Relaxed structures: P213 CoSi(110) on Im-3m Cs(110)

2 cells of CoSi(110) on 2 of Cs(110), with [1-10] along [001]; the film is strained by −0.4% and −0.4% in the plane and +0.5% along its normal. The learned potential PET-MAD placed the film on the substrate, for up to three pairs of terminations. DFT then relaxed up to 6 Å on each side of the interface, with the rest of the substrate held and the rest of the film rigid, and the same atoms of each slab alone.

The interface (32 Co, 6 Cs and 32 Si atoms), relaxed in r2SCAN+rVV10:
70
Lattice="3.5568 5.0301 0 -7.1136 5.0301 0 0 0 38.4" pbc="T T F"
Cs -7.112 5.029 7.638
Cs -1.777 5.029 7.638
Cs -3.557 2.515 11.988
Cs 1.778 2.515 11.988
Cs 0.973 5.547 16.87
Cs -2.582 8.117 16.867
Si 0.13 1.648 18.856
Si -3.425 4.163 18.858
Co -1.38 3.343 19.47
Si -1.356 5.597 19.493
Co -4.938 5.857 19.469
Si -4.912 8.111 19.494
Co 0.743 4.697 20.157
Co -2.814 7.212 20.157
Co -0.126 7.325 20.268
Co -3.683 9.841 20.268
Si -1.645 1.483 20.825
Si -5.202 3.998 20.825
Co 0.526 2.247 21.025
Co -3.031 4.762 21.026
Si -0.848 4.003 21.581
Si -4.405 6.518 21.58
Si 1.849 4.033 21.951
Si -1.707 6.548 21.951
Si 0.386 0.551 22.51
Si -3.171 3.066 22.51
Co 0.387 5.844 22.531
Co -3.17 8.359 22.531
Co -1.018 2.247 23.174
Co -4.575 4.762 23.174
Co -1.91 4.778 23.448
Co -5.466 7.293 23.447
Si 0.161 4.01 24.071
Co 2.305 4.772 24.073
Si -3.396 6.525 24.071
Co -1.252 7.287 24.073
Si 0.939 6.533 24.667
Si -2.618 9.048 24.667
Si 0.049 1.502 25.062
Si -3.507 4.017 25.062
Si 2.167 3.074 25.634
Co -1.39 3.32 25.625
Si -1.39 5.589 25.634
Co -4.947 5.835 25.625
Co 0.759 4.771 26.265
Co -2.798 7.286 26.265
Co -0.121 7.288 26.513
Co -3.678 9.803 26.513
Si -1.605 1.51 27.188
Co 0.519 2.25 27.164
Si -5.162 4.025 27.188
Co -3.038 4.765 27.164
Si -0.849 3.995 27.763
Si -4.406 6.51 27.763
Si 1.836 4.024 28.127
Si -1.721 6.54 28.127
Co 0.394 5.844 28.64
Co -3.163 8.359 28.64
Si 0.406 0.597 28.878
Si -3.151 3.112 28.878
Co -1.044 2.25 29.388
Co -4.601 4.765 29.388
Co -1.845 4.816 29.563
Co -5.402 7.331 29.563
Si 0.18 3.974 30.227
Co 2.283 4.778 30.203
Si -3.377 6.489 30.227
Co -1.274 7.293 30.203
Si 0.83 6.463 30.78
Si -2.727 8.978 30.78

The strained slab of P213 CoSi(110) alone (32 Co and 32 Si atoms), relaxed in r2SCAN+rVV10:
64
Lattice="3.5568 5.0301 0 -7.1136 5.0301 0 0 0 25.6" pbc="T T F"
Si 0.082 1.638 6.832
Si -3.475 4.153 6.832
Co -1.401 3.345 7.429
Si -1.33 5.601 7.369
Co -4.957 5.861 7.429
Si -4.887 8.116 7.369
Co 0.751 4.696 8.061
Co -2.805 7.211 8.061
Co -0.118 7.322 8.229
Co -3.675 9.837 8.229
Si -1.648 1.474 8.776
Si -5.205 3.989 8.776
Co 0.518 2.252 8.985
Co -3.039 4.767 8.985
Si -0.84 4.02 9.509
Si -4.397 6.535 9.509
Si 1.851 4.036 9.874
Si -1.706 6.551 9.874
Si -3.166 3.064 10.454
Si -6.723 5.579 10.454
Co 0.391 5.839 10.473
Co -3.166 8.354 10.473
Co -1.01 2.251 11.119
Co -4.567 4.766 11.119
Co -1.909 4.781 11.381
Co -5.466 7.296 11.381
Si 0.163 4.014 12.01
Co 2.305 4.773 12.007
Si -3.394 6.529 12.01
Co -1.252 7.288 12.007
Si 0.94 6.533 12.606
Si -2.616 9.048 12.606
Si 0.051 1.502 13.001
Si -3.506 4.017 13.001
Si 2.168 3.074 13.573
Co -1.389 3.32 13.565
Si -1.389 5.589 13.573
Co -4.946 5.835 13.565
Co 0.761 4.771 14.205
Co -2.796 7.286 14.205
Co -0.12 7.288 14.453
Co -3.677 9.803 14.453
Si -1.604 1.51 15.128
Co 0.52 2.25 15.104
Si -5.161 4.025 15.128
Co -3.036 4.765 15.104
Si -0.848 3.995 15.702
Si -4.405 6.51 15.702
Si 1.837 4.024 16.066
Si -1.719 6.54 16.066
Co 0.396 5.844 16.579
Co -3.161 8.359 16.579
Si 0.407 0.597 16.817
Si -3.15 3.112 16.817
Co -1.042 2.25 17.327
Co -4.599 4.765 17.327
Co -1.844 4.816 17.502
Co -5.401 7.331 17.502
Co 2.284 4.778 18.143
Co -1.272 7.293 18.143
Si 0.181 3.974 18.167
Si -3.376 6.489 18.167
Si 0.831 6.463 18.72
Si -2.726 8.978 18.72
